Relaxed structures from a DFT study of Si in place of Hf at the 180° domain wall on (010) in polar orthorhombic (Pca21) HfO2

They can include metastable forms and reference structures, such as a clean host or a free molecule. Learned potentials proposed many of the starting structures, and made any amorphous part.

The defect with the wall at one place (Hf71O144Si), relaxed in r2SCAN+rVV10:
216
Lattice="5.0433 5.2312 0 -5.0433 5.2312 0 -0.0006 0.0002 45.3435" pbc="T T T"
O -1.278 1.568 0.01
O 1.261 3.773 0.035
O -1.278 6.799 0.01
O 1.261 9.004 0.035
Hf 0.09 2.507 1.219
Hf -2.461 5.31 1.204
Hf 2.582 5.31 1.204
Hf 0.09 7.738 1.219
O -0.716 5.914 2.228
O 4.327 5.914 2.228
O -3.248 7.079 2.244
O 1.796 7.079 2.244
O -0.786 3.335 2.83
O -3.3 4.432 2.829
O 1.743 4.432 2.828
O -0.786 8.566 2.83
Hf -2.507 2.725 3.889
Hf 2.536 2.725 3.889
Hf 0.012 5.041 3.876
Hf 0.012 10.273 3.876
O -1.228 1.368 4.874
O -3.748 6.382 4.875
O 1.295 6.382 4.875
O -1.228 6.599 4.874
O 1.294 3.776 5.247
O -1.225 3.973 5.245
O 3.818 3.973 5.245
O 1.294 9.007 5.247
Hf 0.04 2.396 6.232
Hf -2.485 5.34 6.237
Hf 2.559 5.34 6.237
Hf 0.04 7.627 6.232
O -0.657 5.862 7.222
O 4.386 5.862 7.222
O -3.182 7.095 7.223
O 1.862 7.095 7.223
O -0.659 3.246 7.932
O -3.177 4.471 7.934
O 1.866 4.471 7.934
O -0.659 8.477 7.932
Hf -2.474 2.712 8.922
Hf 2.569 2.712 8.922
Hf 0.045 4.994 8.917
Hf 0.045 10.225 8.917
O -1.209 1.318 9.893
O -3.728 6.376 9.892
O 1.315 6.376 9.891
O -1.209 6.55 9.892
O 1.314 3.761 10.292
O -1.205 3.93 10.292
O 1.314 8.993 10.291
O -1.205 9.162 10.292
Hf 0.058 2.362 11.257
Hf -2.466 5.317 11.261
Hf 2.578 5.318 11.261
Hf 0.058 7.594 11.256
O -0.628 5.831 12.243
O 4.413 5.832 12.246
O -3.154 7.07 12.246
O 1.888 7.07 12.246
O -0.624 3.212 12.965
O -3.142 4.447 12.966
O 1.9 4.448 12.965
O -0.626 8.444 12.964
Hf -2.446 2.683 13.949
Hf 0.073 4.965 13.943
Hf -2.446 7.917 13.948
Hf 0.073 10.195 13.945
O -1.181 1.29 14.925
O -3.703 6.348 14.92
O 1.342 6.348 14.918
O -1.182 6.522 14.915
O 1.34 3.732 15.318
O -1.177 3.902 15.319
O 1.34 8.961 15.314
O -1.178 9.138 15.32
Hf 0.084 2.339 16.284
Hf -2.436 5.289 16.286
Hf 2.598 5.288 16.29
Hf 0.082 7.565 16.286
O -0.609 5.803 17.272
O 4.412 5.824 17.3
O -3.139 7.034 17.277
O 1.901 7.035 17.285
O -0.594 3.185 17.996
O -3.123 4.402 17.971
O 1.926 4.416 17.988
O -0.615 8.422 17.98
Hf -2.394 2.644 18.974
Hf 0.11 4.951 18.981
Hf -2.427 7.882 18.976
Hf 0.111 10.158 18.954
O -3.674 6.292 19.93
O 1.392 6.299 19.975
O -1.137 6.524 19.952
O -1.132 1.285 20.056
O 1.358 3.684 20.327
O -1.155 3.922 20.334
O 1.37 8.896 20.29
O -1.14 9.135 20.348
Hf -2.459 5.256 21.3
Hf 2.662 5.259 21.341
Hf 0.105 7.583 21.324
Hf 0.113 2.33 21.379
O -3.132 7.032 22.243
O -0.762 5.912 22.383
O 1.839 6.946 22.36
O 4.43 5.758 22.578
O -0.741 3.222 22.949
O -3.388 4.392 22.877
O 1.792 4.351 22.895
O -0.585 8.473 23.028
Si 0.201 10.034 23.82
Hf 0.14 5.013 23.907
Hf -2.457 7.897 23.924
Hf -2.472 2.655 24
O -3.984 6.087 24.734
O 3.866 4.392 24.987
O -1.347 4.292 25.109
O 1.151 6.346 25.063
O 1.172 8.903 25.104
O 1.265 3.603 25.206
O -1.509 6.854 25.376
O -1.479 1.686 25.477
Hf -2.758 5.284 26.28
Hf 2.482 5.268 26.313
Hf -0.191 8.086 26.399
Hf -0.241 2.945 26.482
O -4.458 4.67 27.341
O 3.175 3.548 27.374
O 0.647 4.703 27.359
O -1.926 3.595 27.453
O 0.731 1.983 27.936
O -1.849 6.15 27.971
O 3.198 6.144 28.024
O 0.689 7.267 27.999
Hf -0.093 0.285 29.029
Hf 2.451 2.594 29.02
Hf -0.108 5.529 29.008
Hf 2.427 7.827 29.063
O 1.159 3.95 30.003
O -1.354 4.167 30.041
O 3.688 4.158 30.019
O 1.155 9.193 30.02
O 1.166 1.35 30.373
O -1.352 1.536 30.413
O 1.157 6.574 30.397
O -1.362 6.777 30.396
Hf -0.086 2.914 31.383
Hf -2.617 5.203 31.381
Hf 2.425 5.194 31.376
Hf -0.094 8.138 31.389
O -1.913 3.435 32.372
O 3.131 3.432 32.368
O -4.431 4.663 32.367
O 0.619 4.66 32.37
O 0.625 2.039 33.077
O -1.893 6.044 33.079
O 3.141 6.039 33.08
O 0.619 7.275 33.084
Hf -0.075 0.283 34.069
Hf 2.451 2.56 34.066
Hf -0.071 5.513 34.071
Hf 2.451 7.792 34.064
O 1.19 3.944 35.04
O -1.328 4.117 35.041
O 3.715 4.116 35.041
O 1.19 9.177 35.039
O 1.192 1.326 35.436
O -1.331 1.502 35.438
O 1.192 6.557 35.439
O -1.332 6.733 35.439
Hf -0.061 2.882 36.411
Hf -2.585 5.165 36.405
Hf 2.459 5.165 36.406
Hf -0.06 8.114 36.41
O -1.881 3.407 37.398
O 3.163 3.407 37.398
O -4.399 4.63 37.399
O 0.645 4.63 37.4
O 0.641 2.014 38.108
O -1.878 6.013 38.108
O 3.166 6.013 38.107
O 0.64 7.246 38.109
Hf -0.056 0.25 39.096
Hf -0.057 5.481 39.096
Hf -2.575 7.768 39.091
Hf 2.468 7.768 39.091
O 1.209 3.903 40.087
O -1.31 4.101 40.084
O 3.734 4.101 40.084
O 1.209 9.135 40.087
O 1.21 1.277 40.457
O -1.313 1.496 40.456
O 1.21 6.508 40.457
O -1.313 6.727 40.456
Hf -2.553 5.152 41.439
Hf 2.49 5.152 41.439
Hf -0.029 2.835 41.452
Hf -0.029 8.067 41.452
O -1.758 3.447 42.505
O 3.286 3.447 42.505
O -4.272 4.54 42.503
O 0.772 4.54 42.503
O 0.697 1.963 43.103
O -1.815 6.029 43.086
O 3.229 6.029 43.086
O 0.697 7.194 43.103
Hf -0.11 0.139 44.108
Hf 2.442 2.567 44.124
Hf -0.11 5.37 44.108
Hf 2.442 7.798 44.124
O -1.274 4.103 45.299
O 3.769 4.103 45.299
O -3.788 6.308 45.321
O 1.256 6.308 45.321
